Relaxed structures from a DFT study of BCl3 adsorbed on Mo(110)

They can include metastable forms and reference structures, such as a clean host or a free molecule. Learned potentials proposed many of the starting structures, and made any amorphous part.

A slab (BCl3Mo64), relaxed in rev-vdW-DF2 with the first 32 atoms held:
68
Lattice="10.9074 0 0 -3.6358 10.2836 0 0 0 25" pbc="T T F"
Mo 0 0 6
Mo 2.727 0 6
Mo 5.454 0 6
Mo 8.181 0 6
Mo -0.909 2.571 6
Mo 1.818 2.571 6
Mo 4.545 2.571 6
Mo 7.272 2.571 6
Mo -1.818 5.142 6
Mo 0.909 5.142 6
Mo 3.636 5.142 6
Mo 6.363 5.142 6
Mo -2.727 7.713 6
Mo 0 7.713 6
Mo 2.727 7.713 6
Mo 5.454 7.713 6
Mo 0.909 1.285 8.226
Mo 3.636 1.285 8.226
Mo 6.363 1.285 8.226
Mo 9.089 1.285 8.226
Mo 0 3.856 8.226
Mo 2.727 3.856 8.226
Mo 5.454 3.856 8.226
Mo 8.181 3.856 8.226
Mo -0.909 6.427 8.226
Mo 1.818 6.427 8.226
Mo 4.545 6.427 8.226
Mo 7.272 6.427 8.226
Mo -1.818 8.998 8.226
Mo 0.909 8.998 8.226
Mo 3.636 8.998 8.226
Mo 6.363 8.998 8.226
Mo 2.732 0.001 10.46
Mo -0.909 2.571 10.457
Mo 1.813 2.57 10.467
Mo 4.545 2.571 10.47
Mo 7.274 2.569 10.459
Mo 0.907 5.143 10.457
Mo 3.635 5.146 10.467
Mo 6.363 5.137 10.46
Mo 9.078 5.15 10.471
Mo -0.012 7.721 10.471
Mo 2.727 7.713 10.457
Mo 5.466 7.704 10.469
Mo 8.167 7.722 10.468
Mo -3.624 10.275 10.469
Mo 1.821 10.282 10.459
Mo 4.553 10.278 10.462
Mo 0.913 1.321 12.58
Mo 3.651 1.293 12.592
Mo 6.362 1.286 12.599
Mo 9.083 1.309 12.581
Mo 5.451 3.84 12.592
Mo 8.187 3.832 12.586
Mo 0.006 3.857 12.607
Mo 2.719 3.862 12.604
Mo -0.871 6.401 12.568
Mo 1.819 6.421 12.607
Mo 4.512 6.412 12.58
Mo 0.934 9 12.586
Mo 3.611 8.996 12.581
Mo 7.254 6.397 12.694
Mo -1.795 9.025 12.694
Mo 6.379 8.986 12.663
B 7.523 8.178 14.566
Cl 7.381 6.41 15.233
Cl -1.765 8.901 15.233
Cl 6.074 9.203 15.224

A slab (BCl3Mo64), relaxed in rev-vdW-DF2 with the first 32 atoms held:
68
Lattice="10.9074 0 0 -3.6358 10.2836 0 0 0 25" pbc="T T F"
Mo 0 0 6
Mo 2.727 0 6
Mo 5.454 0 6
Mo 8.181 0 6
Mo -0.909 2.571 6
Mo 1.818 2.571 6
Mo 4.545 2.571 6
Mo 7.272 2.571 6
Mo -1.818 5.142 6
Mo 0.909 5.142 6
Mo 3.636 5.142 6
Mo 6.363 5.142 6
Mo -2.727 7.713 6
Mo 0 7.713 6
Mo 2.727 7.713 6
Mo 5.454 7.713 6
Mo 0.909 1.285 8.226
Mo 3.636 1.285 8.226
Mo 6.363 1.285 8.226
Mo 9.089 1.285 8.226
Mo 0 3.856 8.226
Mo 2.727 3.856 8.226
Mo 5.454 3.856 8.226
Mo 8.181 3.856 8.226
Mo -0.909 6.427 8.226
Mo 1.818 6.427 8.226
Mo 4.545 6.427 8.226
Mo 7.272 6.427 8.226
Mo -1.818 8.998 8.226
Mo 0.909 8.998 8.226
Mo 3.636 8.998 8.226
Mo 6.363 8.998 8.226
Mo 0 0 10.457
Mo 5.441 0.009 10.468
Mo 8.169 0.008 10.471
Mo -0.906 2.57 10.459
Mo 1.826 2.565 10.462
Mo 4.557 2.563 10.469
Mo 7.277 2.572 10.46
Mo -1.818 5.142 10.47
Mo 0.911 5.14 10.459
Mo 3.636 5.142 10.457
Mo 6.358 5.141 10.467
Mo -2.728 7.717 10.467
Mo 0.001 7.708 10.46
Mo 2.715 7.721 10.471
Mo 5.452 7.714 10.457
Mo -0.897 10.275 10.469
Mo 0.884 1.284 12.581
Mo 9.114 1.288 12.586
Mo -0.001 3.857 12.599
Mo 2.72 3.88 12.581
Mo 5.458 3.893 12.58
Mo 8.195 3.864 12.592
Mo -0.911 6.41 12.592
Mo 1.824 6.403 12.586
Mo 4.551 6.429 12.607
Mo 7.264 6.433 12.604
Mo -1.851 8.982 12.58
Mo 3.672 8.972 12.567
Mo 6.363 8.992 12.607
Mo 3.653 1.273 12.661
Mo 6.386 1.311 12.694
Mo 0.892 8.967 12.695
B 4.794 0.467 14.566
Cl 6.409 1.193 15.235
Cl 3.341 1.496 15.218
Cl 1.011 8.986 15.236

A slab (BCl3Mo64), relaxed in rev-vdW-DF2 with the first 32 atoms held:
68
Lattice="10.9074 0 0 -3.6358 10.2836 0 0 0 25" pbc="T T F"
Mo 0 0 6
Mo 2.727 0 6
Mo 5.454 0 6
Mo 8.181 0 6
Mo -0.909 2.571 6
Mo 1.818 2.571 6
Mo 4.545 2.571 6
Mo 7.272 2.571 6
Mo -1.818 5.142 6
Mo 0.909 5.142 6
Mo 3.636 5.142 6
Mo 6.363 5.142 6
Mo -2.727 7.713 6
Mo 0 7.713 6
Mo 2.727 7.713 6
Mo 5.454 7.713 6
Mo 0.909 1.285 8.226
Mo 3.636 1.285 8.226
Mo 6.363 1.285 8.226
Mo 9.089 1.285 8.226
Mo 0 3.856 8.226
Mo 2.727 3.856 8.226
Mo 5.454 3.856 8.226
Mo 8.181 3.856 8.226
Mo -0.909 6.427 8.226
Mo 1.818 6.427 8.226
Mo 4.545 6.427 8.226
Mo 7.272 6.427 8.226
Mo -1.818 8.998 8.226
Mo 0.909 8.998 8.226
Mo 3.636 8.998 8.226
Mo 6.363 8.998 8.226
Mo 2.718 0.005 10.463
Mo 5.45 0 10.456
Mo 8.177 0 10.463
Mo 10.901 0.007 10.472
Mo -0.903 2.564 10.472
Mo 1.821 2.571 10.463
Mo 4.548 2.571 10.456
Mo 7.281 2.566 10.463
Mo -1.819 5.143 10.459
Mo 0.906 5.142 10.466
Mo 3.633 5.139 10.468
Mo 6.364 5.14 10.46
Mo -2.726 7.712 10.459
Mo -0.001 7.715 10.46
Mo 2.73 7.716 10.468
Mo 5.456 7.712 10.466
Mo 3.655 1.29 12.589
Mo 6.344 1.281 12.589
Mo 0.001 3.889 12.579
Mo 2.741 3.87 12.591
Mo 5.456 3.857 12.6
Mo 8.181 3.87 12.592
Mo -0.913 6.434 12.604
Mo 1.817 6.433 12.606
Mo 4.545 6.422 12.606
Mo 7.275 6.42 12.604
Mo -1.818 8.985 12.592
Mo 0.907 8.998 12.6
Mo 3.622 8.985 12.591
Mo 6.361 8.965 12.579
Mo 0.938 1.289 12.654
Mo 9.06 1.282 12.654
Cl 8.956 1.042 15.331
Cl 1.043 1.532 15.331
B -0.455 1.29 16.228
Cl -0.456 1.294 17.96

A slab (BCl3Mo64), relaxed in rev-vdW-DF2 with the first 32 atoms held:
68
Lattice="10.9074 0 0 -3.6358 10.2836 0 0 0 25" pbc="T T F"
Mo 0 0 6
Mo 2.727 0 6
Mo 5.454 0 6
Mo 8.181 0 6
Mo -0.909 2.571 6
Mo 1.818 2.571 6
Mo 4.545 2.571 6
Mo 7.272 2.571 6
Mo -1.818 5.142 6
Mo 0.909 5.142 6
Mo 3.636 5.142 6
Mo 6.363 5.142 6
Mo -2.727 7.713 6
Mo 0 7.713 6
Mo 2.727 7.713 6
Mo 5.454 7.713 6
Mo 0.909 1.285 8.226
Mo 3.636 1.285 8.226
Mo 6.363 1.285 8.226
Mo 9.089 1.285 8.226
Mo 0 3.856 8.226
Mo 2.727 3.856 8.226
Mo 5.454 3.856 8.226
Mo 8.181 3.856 8.226
Mo -0.909 6.427 8.226
Mo 1.818 6.427 8.226
Mo 4.545 6.427 8.226
Mo 7.272 6.427 8.226
Mo -1.818 8.998 8.226
Mo 0.909 8.998 8.226
Mo 3.636 8.998 8.226
Mo 6.363 8.998 8.226
Mo 0.001 -0.001 10.457
Mo 5.453 0.005 10.461
Mo -0.905 2.571 10.467
Mo 1.818 2.571 10.457
Mo 4.542 2.573 10.459
Mo 7.272 2.571 10.47
Mo 3.627 5.148 10.462
Mo 6.36 5.143 10.458
Mo 9.085 5.141 10.461
Mo 0.896 5.15 10.469
Mo -2.715 7.704 10.471
Mo 0.013 7.703 10.468
Mo 2.715 7.722 10.469
Mo 5.454 7.712 10.457
Mo -0.897 10.275 10.471
Mo 4.546 10.279 10.467
Mo 0.902 1.284 12.607
Mo 3.629 1.309 12.586
Mo 6.365 1.302 12.592
Mo 9.097 1.28 12.604
Mo -0.004 3.82 12.579
Mo 2.734 3.832 12.581
Mo 8.165 3.849 12.592
Mo 5.455 3.855 12.599
Mo 4.57 6.429 12.581
Mo 7.246 6.425 12.586
Mo -1.854 9.023 12.567
Mo 3.669 9.014 12.579
Mo 6.362 9.005 12.607
Mo -0.932 6.401 12.696
Mo 1.8 6.439 12.659
Mo 0.925 9.028 12.695
B 0.661 7.245 14.566
Cl 2.116 6.215 15.215
Cl -0.952 6.517 15.237
Cl 0.811 9.008 15.236
